Relaxed structures from a DFT study of the etch step *NH + HBr(g) → Br (held as an anion, near the surface but with no covalent bond to it) + *NH-H (HBr splitting its H-Br bond) on TiN(111), with a full layer of NH in the places of the next N

They can include metastable forms and reference structures, such as a clean host or a free molecule. Learned potentials proposed many of the starting structures, and made any amorphous part.

A slab (BrH13N48O12Ti48), relaxed in r2SCAN+rVV10 with the first 48 atoms held:
122
Lattice="10.3475 0 0 -5.1737 8.9612 0 0 0 25" pbc="T T F"
O 1.725 0 6
O 6.898 0 6
O -0.862 1.494 6
O 4.311 1.494 6
O 1.725 2.987 6
O 6.898 2.987 6
O -0.862 4.481 6
O 4.311 4.481 6
O -3.449 5.974 6
O 1.725 5.974 6
O -0.862 7.468 6
O 4.312 7.468 6
Ti 3.449 0 6.95
Ti 8.623 0 6.95
Ti 0.862 1.494 6.95
Ti 6.036 1.494 6.95
Ti -1.725 2.987 6.95
Ti 3.449 2.987 6.95
Ti 0.862 4.481 6.95
Ti 6.036 4.481 6.95
Ti -1.725 5.974 6.95
Ti 3.449 5.974 6.95
Ti -4.311 7.468 6.95
Ti 0.862 7.468 6.95
N 0 0 8.169
N 5.174 0 8.169
N 2.587 1.494 8.169
N 7.761 1.494 8.169
N 0 2.987 8.169
N 5.174 2.987 8.169
N -2.587 4.481 8.169
N 2.587 4.481 8.169
N 0 5.974 8.169
N 5.174 5.974 8.169
N -2.587 7.468 8.169
N 2.587 7.468 8.169
Ti 1.725 0 9.389
Ti 6.898 0 9.389
Ti -0.862 1.494 9.389
Ti 4.311 1.494 9.389
Ti 1.725 2.987 9.389
Ti 6.898 2.987 9.389
Ti -0.862 4.481 9.389
Ti 4.311 4.481 9.389
Ti -3.449 5.974 9.389
Ti 1.725 5.974 9.389
Ti -0.862 7.468 9.389
Ti 4.312 7.468 9.389
N 3.449 0.001 10.611
N 8.62 0 10.61
N 0.864 1.496 10.61
N 6.034 1.489 10.611
N -1.724 2.986 10.611
N 3.452 2.988 10.613
N 0.868 4.48 10.611
N 6.037 4.48 10.61
N -1.725 5.974 10.609
N 3.449 5.975 10.61
N -4.315 7.474 10.61
N 0.861 7.465 10.614
Ti -0.01 0.018 11.836
Ti 2.589 1.496 11.83
Ti 7.753 1.494 11.834
Ti 0.004 2.995 11.835
Ti 5.186 2.985 11.838
Ti -2.585 4.479 11.825
Ti 2.594 4.482 11.841
Ti -0.004 5.964 11.838
Ti 5.176 5.974 11.826
Ti -2.586 7.466 11.827
Ti 2.585 7.468 11.829
Ti -0.003 8.957 11.841
N 1.726 0.002 13.045
N -3.443 5.964 13.041
N 4.309 7.467 13.045
N 6.9 0.001 13.057
N -0.868 1.503 13.054
N 4.311 1.491 13.057
N 1.723 2.986 13.057
N 6.897 2.989 13.053
N -0.864 4.483 13.053
N 4.31 4.478 13.051
N 1.727 5.973 13.056
N -0.86 7.467 13.051
Ti -1.703 2.949 14.218
Ti 8.623 0 14.298
Ti 0.864 1.492 14.3
Ti 6.036 1.492 14.303
Ti 3.449 2.979 14.298
Ti 0.865 4.48 14.303
Ti 5.999 4.476 14.262
Ti -1.7 6.005 14.264
Ti 3.464 5.977 14.305
Ti -4.31 7.466 14.267
Ti 0.87 7.464 14.296
Ti -1.732 8.95 14.304
N 5.176 5.975 15.324
N -2.589 7.466 15.324
N -5.171 8.955 15.348
N 2.582 1.488 15.361
N 7.764 1.508 15.357
N -0.014 2.991 15.357
N 5.171 2.984 15.355
N 2.589 4.479 15.356
N 0.005 5.975 15.355
N 2.594 7.47 15.36
N 0.001 8.959 15.356
N -2.64 4.573 15.544
H -2.217 3.852 16.138
H 7.346 5.189 16.317
H 5.341 6.026 16.347
H -2.711 7.356 16.346
H 2.587 1.453 16.376
H 7.783 1.463 16.372
H 0.015 2.953 16.371
H 5.218 3.067 16.367
H 2.62 4.499 16.371
H -0.086 5.976 16.367
H 2.62 7.449 16.375
H 5.237 8.848 16.359
H -0.029 8.942 16.371
Br -3.613 6.256 18.184
